Relaxed structures: Fm-3m Ir(111) on Pnma Fe3C(110)

6 cells of Ir(111) on 1 of Fe3C(110), with [1-21] along [001]; the film is strained by +2.3% and −3.3% in the plane and +0.3% along its normal. The learned potential PET-MAD placed the film on the substrate, for up to three pairs of terminations. DFT then relaxed up to 6 Å on each side of the interface, with the rest of the substrate held and the rest of the film rigid, and the same atoms of each slab alone.

The interface (C12Fe36Ir36), relaxed in r2SCAN+rVV10:
84
Lattice="4.5383 0 0 0 8.3196 0 0 0 38.4" pbc="T T F"
Fe 0.738 4.595 7.222
C 1.986 2.99 7.266
Fe 1.529 6.871 7.618
Fe 1.532 1.062 7.718
Fe 3.801 8.274 7.828
Fe 3.798 2.466 7.928
Fe 3.007 4.741 8.324
C 4.255 6.346 8.28
Fe 1.532 2.99 9.246
C 0.283 1.385 9.291
Fe 0.74 5.266 9.643
Fe 0.738 7.777 9.743
Fe 3.007 6.669 9.853
Fe 3.009 0.86 9.953
Fe 3.801 3.136 10.349
C 2.552 4.741 10.305
Fe 0.738 1.385 11.271
C 1.986 8.1 11.316
Fe 1.529 3.661 11.668
Fe 1.532 6.171 11.768
Fe 3.801 5.064 11.878
Fe 3.798 7.575 11.978
C 4.255 3.136 12.33
Fe 3.007 1.531 12.374
Fe 1.532 8.1 13.296
C 0.288 6.514 13.366
Fe 0.725 2.038 13.693
Fe 0.751 4.584 13.777
Fe 2.993 3.429 13.858
Fe 3.015 5.959 13.992
C 2.521 1.51 14.387
Fe 3.787 8.233 14.408
C 2.001 4.875 15.319
Fe 0.711 6.482 15.397
Fe 1.508 0.448 15.77
Fe 1.556 2.942 15.787
Fe 3.825 4.319 15.88
Fe 3.796 1.782 15.951
Fe 2.987 6.675 16.415
C 4.278 8.206 16.399
C 0.228 3.251 17.195
Fe 1.653 4.797 17.287
Fe 0.8 7.225 17.852
Fe 3.026 0.225 17.993
Fe 0.794 1.531 17.995
Fe 3.061 2.813 18.081
Fe 4.05 5.112 18.129
C 2.547 6.395 18.39
Ir 1.468 5.511 19.929
Ir 3.74 6.936 20.008
Ir 1.463 0.029 20.128
Ir 3.761 1.403 20.141
Ir 1.491 2.76 20.171
Ir 3.744 4.077 20.279
Ir 0.738 6.884 22.33
Ir 3.008 8.27 22.349
Ir 0.732 1.333 22.384
Ir 2.992 2.712 22.42
Ir 0.747 4.138 22.368
Ir 3.002 5.505 22.378
Ir 2.271 1.321 24.594
Ir 0.003 2.726 24.584
Ir 2.275 4.116 24.587
Ir 0.005 5.504 24.571
Ir 2.275 6.891 24.571
Ir 0.007 8.258 24.564
Ir 3.81 1.34 26.801
Ir 1.541 2.726 26.801
Ir 3.81 4.113 26.801
Ir 1.541 5.499 26.801
Ir 3.81 6.886 26.801
Ir 1.541 8.273 26.801
Ir 0.812 1.339 29.002
Ir 3.081 2.725 29.002
Ir 0.812 4.112 29.002
Ir 3.081 5.498 29.002
Ir 0.812 6.885 29.002
Ir 3.081 8.271 29.002
Ir 2.35 1.336 31.171
Ir 0.081 2.723 31.171
Ir 2.35 4.109 31.171
Ir 0.081 5.496 31.171
Ir 2.35 6.882 31.171
Ir 0.081 8.269 31.171

The strained slab of Fm-3m Ir(111) alone (Ir36), relaxed in r2SCAN+rVV10:
36
Lattice="4.5383 0 0 0 8.3196 0 0 0 24" pbc="T T F"
Ir 3.748 1.295 6.515
Ir 1.479 2.682 6.515
Ir 3.748 4.069 6.515
Ir 1.479 5.455 6.515
Ir 3.748 6.842 6.515
Ir 1.479 8.228 6.515
Ir 0.743 1.295 8.685
Ir 3.012 2.682 8.685
Ir 0.743 4.068 8.685
Ir 3.012 5.455 8.685
Ir 0.743 6.841 8.685
Ir 3.012 8.228 8.685
Ir 2.284 1.295 10.897
Ir 0.015 2.682 10.897
Ir 2.284 4.069 10.897
Ir 0.015 5.455 10.897
Ir 2.284 6.842 10.897
Ir 0.015 8.228 10.897
Ir 3.815 1.296 13.119
Ir 1.545 2.683 13.119
Ir 3.815 4.07 13.119
Ir 1.545 5.456 13.119
Ir 3.815 6.843 13.119
Ir 1.545 8.229 13.119
Ir 0.816 1.295 15.32
Ir 3.086 2.682 15.32
Ir 0.816 4.069 15.32
Ir 3.086 5.455 15.32
Ir 0.816 6.842 15.32
Ir 3.086 8.228 15.32
Ir 2.355 1.293 17.489
Ir 0.086 2.679 17.489
Ir 2.355 4.066 17.489
Ir 0.086 5.452 17.489
Ir 2.355 6.839 17.489
Ir 0.086 8.226 17.489

The interface (C12Fe36Ir36), relaxed in r2SCAN+rVV10:
84
Lattice="4.5383 0 0 0 8.3196 0 0 0 38.4" pbc="T T F"
Fe 3.801 6.346 6.843
C 1.986 2.99 7.81
Fe 0.738 4.595 7.766
Fe 1.529 6.871 8.162
Fe 1.532 1.062 8.262
Fe 3.801 8.274 8.372
Fe 3.798 2.466 8.472
C 4.255 6.346 8.824
Fe 3.007 4.741 8.868
C 0.283 1.385 9.835
Fe 1.532 2.99 9.791
Fe 0.74 5.266 10.187
Fe 0.738 7.777 10.287
Fe 3.007 6.669 10.397
Fe 3.009 0.86 10.497
C 2.552 4.741 10.849
Fe 3.801 3.136 10.893
Fe 0.738 1.385 11.816
C 1.986 8.1 11.86
Fe 1.529 3.661 12.212
Fe 1.532 6.171 12.312
Fe 3.801 5.064 12.422
Fe 3.798 7.575 12.522
Fe 3.007 1.531 12.918
C 4.255 3.136 12.874
Fe 1.521 8.093 13.84
C 0.271 6.502 13.907
Fe 0.735 2.046 14.225
Fe 0.757 4.584 14.348
Fe 3.028 3.443 14.422
Fe 2.991 5.948 14.544
C 2.521 1.517 14.908
Fe 3.771 8.209 14.927
Fe 0.669 6.483 15.948
C 1.972 4.912 15.958
Fe 1.489 0.446 16.273
Fe 1.587 2.986 16.297
Fe 3.805 1.777 16.419
Fe 3.813 4.414 16.546
C 4.218 8.162 16.864
Fe 2.907 6.592 17.012
C 0.22 3.154 17.598
Fe 1.494 4.722 18.069
Fe 3.026 0.306 18.444
Fe 0.726 7.288 18.36
Fe 0.822 1.554 18.464
Fe 3.114 2.908 18.52
C 2.528 6.559 18.888
Ir 1.467 5.74 20.414
Ir 3.738 7.115 20.445
Ir 1.486 3.008 20.5
Ir 1.466 0.219 20.563
Ir 3.758 1.594 20.558
Ir 3.762 4.331 20.585
Ir 0.743 4.369 22.744
Ir 3.009 0.186 22.762
Ir 0.735 1.579 22.769
Ir 3.001 2.976 22.769
Ir 3.005 5.737 22.763
Ir 0.736 7.118 22.755
Ir 0.006 0.191 24.966
Ir 2.275 1.579 24.962
Ir 0 2.965 24.967
Ir 2.27 4.357 24.971
Ir 0.002 5.739 24.963
Ir 2.273 7.127 24.971
Ir 1.54 0.194 27.189
Ir 3.809 1.58 27.189
Ir 1.54 2.967 27.189
Ir 3.809 4.353 27.189
Ir 1.54 5.74 27.189
Ir 3.809 7.126 27.189
Ir 3.08 0.192 29.39
Ir 0.811 1.579 29.39
Ir 3.08 2.966 29.39
Ir 0.811 4.352 29.39
Ir 3.08 5.739 29.39
Ir 0.811 7.125 29.39
Ir 0.081 0.19 31.558
Ir 2.35 1.576 31.558
Ir 0.081 2.963 31.558
Ir 2.35 4.349 31.558
Ir 0.081 5.736 31.558
Ir 2.35 7.123 31.558

The interface (C12Fe36Ir36), relaxed in r2SCAN+rVV10:
84
Lattice="4.5383 0 0 0 8.3196 0 0 0 38.4" pbc="T T F"
C 1.986 2.99 7.025
Fe 1.529 6.871 7.377
Fe 1.532 1.062 7.478
Fe 3.801 8.274 7.587
Fe 3.798 2.466 7.687
C 4.255 6.346 8.039
Fe 3.007 4.741 8.084
Fe 1.532 2.99 9.006
C 0.283 1.385 9.05
Fe 0.74 5.266 9.402
Fe 0.738 7.777 9.502
Fe 3.007 6.669 9.612
Fe 3.009 0.86 9.712
Fe 3.801 3.136 10.109
C 2.552 4.741 10.064
Fe 0.738 1.385 11.031
C 1.986 8.1 11.075
Fe 1.529 3.661 11.427
Fe 1.532 6.171 11.527
Fe 3.801 5.064 11.637
Fe 3.798 7.575 11.737
Fe 3.007 1.531 12.134
C 4.255 3.136 12.089
C 0.283 6.495 13.1
Fe 1.532 8.1 13.056
Fe 0.741 2.053 13.484
Fe 0.731 4.572 13.536
Fe 3 3.428 13.646
Fe 3.021 6.004 13.73
C 2.56 1.529 14.16
Fe 3.796 8.284 14.191
C 2.034 4.87 14.976
Fe 0.782 6.559 15.03
Fe 1.562 0.452 15.571
Fe 1.635 2.912 15.651
Fe 3.761 4.389 15.719
Fe 3.885 1.812 15.819
Fe 3.064 6.698 16.147
C 4.319 8.193 16.18
Fe 1.363 5.061 16.799
C 0.198 3.317 16.976
Fe 0.748 7.183 17.741
Fe 3.121 0.084 17.919
Fe 0.949 1.318 17.962
C 2.449 6.383 17.958
Fe 3.314 2.572 18.126
Fe 3.738 4.993 18.126
Fe 1.235 3.666 18.522
Ir 2.624 6.683 19.931
Ir 2.605 1.172 20.189
Ir 0.358 8.109 20.197
Ir 0.391 5.372 20.317
Ir 0.333 2.449 20.361
Ir 2.72 3.947 20.362
Ir 3.398 8.106 22.445
Ir 1.145 1.164 22.505
Ir 3.404 2.554 22.537
Ir 1.137 3.955 22.512
Ir 3.41 5.381 22.498
Ir 1.145 6.753 22.468
Ir 4.143 1.175 24.705
Ir 1.87 2.566 24.717
Ir 4.143 3.97 24.709
Ir 1.873 5.362 24.693
Ir 4.147 6.745 24.692
Ir 1.879 8.122 24.713
Ir 2.608 1.187 26.927
Ir 0.339 2.574 26.927
Ir 2.608 3.961 26.927
Ir 0.339 5.347 26.927
Ir 2.608 6.734 26.927
Ir 0.339 8.12 26.927
Ir 1.068 1.186 29.128
Ir 3.337 2.573 29.128
Ir 1.068 3.959 29.128
Ir 3.337 5.346 29.128
Ir 1.068 6.732 29.128
Ir 3.337 8.119 29.128
Ir 4.067 1.183 31.297
Ir 1.798 2.57 31.297
Ir 4.067 3.957 31.297
Ir 1.798 5.343 31.297
Ir 4.067 6.73 31.297
Ir 1.798 8.117 31.297
